Relaxed structures: P63/mmc MnTe(0001) on R-3m Sb2Te3(0001)

2 cells of MnTe(0001) on 2 of Sb2Te3(0001), with [2-1-10] along [1-210]; the film is strained by +4.1% and +4.1% in the plane and −2.6% along its normal. The learned potential PET-MAD placed the film on the substrate, for up to three pairs of terminations. DFT then relaxed up to 6 Å on each side of the interface, with the rest of the substrate held and the rest of the film rigid, and the same atoms of each slab alone.

The interface (14 Mn, 12 Sb and 32 Te atoms), relaxed in r2SCAN+rVV10:
58
Lattice="4.2821 0 0 0 7.4168 0 0 0 69.12" pbc="T T F"
Te 0.005 0 7.364
Te 2.146 3.709 7.364
Sb 2.145 1.239 9.055
Sb 0.004 4.948 9.055
Te 0.002 2.474 11.027
Te 2.143 6.183 11.027
Sb 0 0 12.995
Sb 2.141 3.708 12.995
Te 2.141 1.236 14.696
Te 0 4.944 14.696
Te 0 2.472 17.725
Te 2.141 6.181 17.725
Sb 0 0 19.426
Sb 2.141 3.708 19.426
Te 2.141 1.236 21.4
Te 0 4.944 21.4
Sb 0 2.472 23.374
Sb 2.141 6.181 23.374
Te 0 0 25.075
Te 2.141 3.708 25.075
Te 2.141 1.236 28.104
Te 0 4.944 28.104
Sb 0 2.472 29.805
Sb 2.141 6.181 29.805
Te 4.282 0.007 31.803
Te 2.141 3.698 31.788
Sb 2.14 1.229 33.79
Sb 4.281 4.927 33.78
Te 4.281 2.487 35.494
Te 2.141 6.153 35.472
Te 0.021 7.365 38.727
Mn 2.164 6.324 40.122
Mn 4.28 1.867 40.598
Te 4.269 4.49 41.687
Te 2.137 0.876 42.16
Mn 2.129 5.67 43.454
Mn 4.271 2.171 43.623
Te 2.13 3.309 45.152
Te 4.271 7.017 45.152
Mn 4.271 2.073 46.752
Mn 2.13 5.781 46.752
Te 2.13 0.837 48.351
Te 4.271 4.545 48.351
Mn 4.271 2.073 49.951
Mn 2.13 5.781 49.951
Te 2.13 3.309 51.551
Te 4.271 7.017 51.551
Mn 4.271 2.073 53.151
Mn 2.13 5.781 53.151
Te 2.13 0.837 54.751
Te 4.271 4.545 54.751
Mn 2.13 5.658 56.386
Mn 4.275 2.207 56.558
Te 4.277 6.999 57.9
Te 2.131 3.37 58.421
Mn 2.138 6.053 59.575
Mn 0.005 1.485 60.089
Te 2.146 0.486 61.557

The strained slab of P63/mmc MnTe(0001) alone (14 Mn and 14 Te atoms), relaxed in r2SCAN+rVV10:
28
Lattice="4.2821 0 0 0 7.4168 0 0 0 38.4" pbc="T T F"
Te 0.029 7.404 7.895
Mn 2.173 6.383 9.286
Mn 0.002 1.863 9.81
Te 4.269 4.49 10.888
Te 2.14 0.873 11.376
Mn 2.128 5.654 12.651
Mn 4.272 2.177 12.844
Te 2.132 3.313 14.402
Te 4.273 7.022 14.402
Mn 4.273 2.077 16.002
Mn 2.132 5.785 16.002
Te 2.132 0.841 17.601
Te 4.273 4.549 17.601
Mn 4.273 2.077 19.201
Mn 2.132 5.785 19.201
Te 2.132 3.313 20.801
Te 4.273 7.022 20.801
Mn 4.273 2.077 22.401
Mn 2.132 5.785 22.401
Te 2.132 0.841 24.001
Te 4.273 4.549 24.001
Mn 2.133 5.663 25.635
Mn 4.277 2.212 25.808
Te 4.28 7.004 27.15
Te 2.134 3.374 27.671
Mn 2.14 6.058 28.825
Mn 0.008 1.489 29.339
Te 2.148 0.49 30.807
